Relaxed point defects in MgSnAs2 (I-42d)

Each is one defect in a periodic cell, named by the atoms that it adds and removes. Nearby atoms may have rearranged, and its site needn't be the most stable one. Unless it was free, the lattice is the bulk crystal's, which may come from another functional.

One interstitial H atom (As16HMg8Sn8), relaxed in r2SCAN+rVV10 with the lattice free:
33
Lattice="6.0986 6.085 0.077 6.0953 -6.0819 -0.0758 0.0038 18.0996 -11.736" pbc="T T T"
Sn 3.123 15.051 -11.755
Mg 6.179 18.063 -11.725
H 10.468 17.586 -11.22
As 7.608 13.511 -10.255
As 4.598 16.606 -10.249
As 7.633 19.671 -10.227
As 10.401 16.504 -10.127
Mg 6.255 9.111 -8.89
Sn 9.209 12.057 -8.804
Mg 6.172 15.148 -8.769
Sn 3.048 12.23 -8.642
As 4.601 7.602 -7.468
As 1.501 10.619 -7.29
As 7.665 10.593 -7.291
As 4.64 13.748 -7.187
Sn 6.09 6.084 -5.901
Mg 3.06 9.046 -5.913
Mg 9.181 9.122 -5.762
Sn 6.134 12.123 -5.796
As 4.587 4.58 -4.372
As 1.569 7.546 -4.383
As 7.624 7.556 -4.375
As 4.584 10.539 -4.406
Sn 6.115 2.97 -2.979
Mg 9.17 5.975 -2.992
Sn 6.108 9.069 -2.876
Mg 3.063 6.053 -2.85
As 4.631 1.344 -1.571
As 7.617 -1.595 -1.519
As 7.661 4.476 -1.471
As 10.708 1.461 -1.417
Sn 3.05 2.852 -0.079
Mg 0.199 -0.029 -0.038
